Relaxed point defects in CoAlNi6 (Fm-3m)

Each is one defect in a periodic cell, named by the atoms that it adds and removes. Nearby atoms may have rearranged, and its site needn't be the most stable one. Unless it was free, the lattice is the bulk crystal's, which may come from another functional.

One Co vacancy (Al8Co7Ni48, net moment 39.7 μB), relaxed in r2SCAN:
63
Lattice="7.0196 0 -7.0196 -7.0196 -7.0196 0 0 7.0196 -7.0196" pbc="T T T"
Ni -1.753 -1.753 -10.532
Ni 1.753 -1.753 -10.532
Al 0 0 -10.54
Ni -1.753 1.753 -10.532
Ni 1.753 1.753 -10.532
Al 3.51 3.51 -10.529
Ni -1.753 -3.513 -8.772
Ni 1.753 -3.513 -8.772
Ni -3.513 -1.753 -8.772
Ni 0 -1.755 -8.775
Ni 3.513 -1.753 -8.772
Ni -1.755 0 -8.775
Ni 1.755 0 -8.775
Ni -3.513 1.753 -8.772
Ni 0 1.755 -8.775
Ni 3.513 1.753 -8.772
Ni -1.753 3.513 -8.772
Ni 1.753 3.513 -8.772
Al 0 -3.52 -7.02
Ni -1.755 -1.755 -7.02
Ni 1.755 -1.755 -7.02
Al -3.52 0 -7.02
Co 0 0 -7.02
Al 3.52 0 -7.02
Ni 5.276 1.743 -7.02
Ni -1.755 1.755 -7.02
Ni 1.755 1.755 -7.02
Al 0 3.52 -7.02
Co 3.51 3.51 -7.02
Ni 1.743 5.276 -7.02
Ni 0 -5.276 -5.276
Ni -1.753 -3.513 -5.267
Ni 1.753 -3.513 -5.267
Ni -3.513 -1.753 -5.267
Ni 0 -1.755 -5.265
Ni 3.513 -1.753 -5.267
Ni -5.276 0 -5.276
Ni -1.755 0 -5.265
Ni 1.755 0 -5.265
Ni 5.276 0 -5.276
Ni -3.513 1.753 -5.267
Ni 0 1.755 -5.265
Ni 3.513 1.753 -5.267
Ni -1.753 3.513 -5.267
Ni 1.753 3.513 -5.267
Ni 0 5.276 -5.276
Al -3.51 -3.51 -3.51
Co 0 -3.51 -3.51
Ni -1.753 -1.753 -3.507
Ni 1.753 -1.753 -3.507
Co -3.51 0 -3.51
Al 0 0 -3.499
Co 3.51 0 -3.51
Ni -1.753 1.753 -3.507
Ni 1.753 1.753 -3.507
Co 0 3.51 -3.51
Ni 0 -1.743 -1.743
Ni -1.743 0 -1.743
Ni 1.743 0 -1.743
Ni 0 1.743 -1.743
Ni -5.276 -5.276 0
Co -3.51 -3.51 0
Ni -1.743 -1.743 0

One Ni vacancy (Al8Co8Ni47, net moment 40.6 μB), relaxed in r2SCAN:
63
Lattice="7.0196 0 -7.0196 -7.0196 -7.0196 0 0 7.0196 -7.0196" pbc="T T T"
Ni 1.762 1.751 -14.025
Ni 0 -1.734 -12.284
Ni 1.762 0.014 -12.288
Ni 1.762 3.496 -12.28
Al 0 0.054 -10.584
Co 0 -3.508 -10.528
Ni -1.745 -1.745 -10.531
Ni 1.745 -1.745 -10.531
Ni 1.762 1.759 -10.543
Al 3.522 3.515 -10.524
Ni 1.754 5.259 -10.53
Ni 0 -5.264 -8.754
Ni -1.745 -3.511 -8.765
Ni 1.745 -3.511 -8.765
Ni -3.508 -1.755 -8.775
Ni 0 -1.755 -8.775
Ni 3.508 -1.755 -8.775
Ni -5.265 0 -8.768
Ni -1.745 0.001 -8.784
Ni 1.745 0.001 -8.784
Ni 5.265 0 -8.768
Ni 0 1.754 -8.795
Ni 3.51 1.755 -8.775
Ni 1.754 3.51 -8.781
Co 0 -6.991 -6.991
Ni -1.762 -5.269 -7.006
Al 0 -3.564 -6.965
Ni -1.745 -1.765 -7.018
Ni 1.745 -1.765 -7.018
Ni -5.265 -1.749 -7.019
Ni 5.265 -1.749 -7.019
Al -3.498 -0.005 -7.025
Co 0 -0.001 -7.021
Al 3.498 -0.005 -7.025
Ni -1.751 1.755 -7.023
Ni 1.751 1.755 -7.023
Co -3.507 3.509 -7.019
Al 0 3.513 -7.023
Co 3.507 3.509 -7.019
Ni -1.762 -7.006 -5.269
Ni -1.762 -3.524 -5.261
Ni -3.51 -1.755 -5.265
Ni 0 -1.776 -5.265
Ni 3.51 -1.755 -5.265
Ni -1.751 -0.003 -5.265
Ni 1.751 -0.003 -5.265
Ni -3.511 1.755 -5.265
Ni 0 1.755 -5.265
Ni 3.511 1.755 -5.265
Ni -1.751 3.513 -5.264
Ni 1.751 3.513 -5.264
Ni -1.762 -5.261 -3.524
Al -3.522 -3.505 -3.505
Co 0 -3.539 -3.539
Ni -1.754 -1.761 -3.51
Co -3.507 0.001 -3.51
Al 0 -0.003 -3.507
Co 3.507 0.001 -3.51
Ni -1.751 1.755 -3.507
Ni 1.751 1.755 -3.507
Ni -3.51 -5.265 -1.755
Ni -1.754 -3.51 -1.761
Ni 0 -1.755 -1.755

One Al vacancy (Al7Co8Ni48, net moment 43.2 μB), relaxed in r2SCAN:
63
Lattice="7.0196 0 -7.0196 -7.0196 -7.0196 0 0 7.0196 -7.0196" pbc="T T T"
Ni 1.759 1.759 -14.036
Co 3.51 3.51 -14.019
Ni 5.261 5.261 -14.036
Ni 1.759 0.003 -12.28
Ni 0.003 1.759 -12.28
Ni 3.51 1.788 -12.251
Ni 1.788 3.51 -12.251
Ni 5.232 3.51 -12.251
Ni 3.51 5.232 -12.251
Ni 7.016 5.261 -12.28
Ni 5.261 7.016 -12.28
Al 0 0 -10.529
Co 3.51 0.02 -10.529
Ni 1.788 1.788 -10.529
Ni 5.232 1.788 -10.529
Co 0.02 3.51 -10.529
Co 7 3.51 -10.529
Ni 1.788 5.232 -10.529
Ni 5.232 5.232 -10.529
Co 3.51 7 -10.529
Ni -0.003 -1.759 -8.779
Ni -1.759 -0.003 -8.779
Ni 1.759 0.003 -8.779
Ni 5.261 0.003 -8.779
Ni 0.003 1.759 -8.779
Ni 3.51 1.788 -8.807
Ni 7.016 1.759 -8.779
Ni 1.788 3.51 -8.807
Ni 5.232 3.51 -8.807
Ni 3.51 5.232 -8.807
Ni 0.003 5.261 -8.779
Ni 1.759 7.016 -8.779
Al 0 -3.51 -7.02
Ni -1.759 -1.759 -7.023
Ni 1.759 -1.759 -7.016
Al -3.51 0 -7.02
Co 0 0 -7.02
Al 3.51 0 -7.02
Ni -1.759 1.759 -7.016
Ni 1.759 1.759 -7.023
Ni 5.261 1.759 -7.023
Al 0 3.51 -7.02
Co 3.51 3.51 -7.04
Ni 1.759 5.261 -7.023
Ni -1.755 -3.51 -5.264
Ni -3.51 -1.755 -5.264
Ni 0.003 -1.759 -5.261
Ni -1.759 0.003 -5.261
Ni 1.759 -0.003 -5.261
Ni -0.003 1.759 -5.261
Ni 3.51 1.755 -5.264
Ni 1.755 3.51 -5.264
Ni -1.755 -5.264 -3.51
Al -3.51 -3.51 -3.51
Ni -5.264 -1.755 -3.51
Ni -1.755 -1.755 -3.51
Al 0 0 -3.51
Ni 1.755 1.755 -3.51
Ni -3.51 -5.264 -1.755
Ni -5.264 -3.51 -1.755
Ni -1.755 -3.51 -1.755
Ni -3.51 -1.755 -1.755
Co 0 0 0
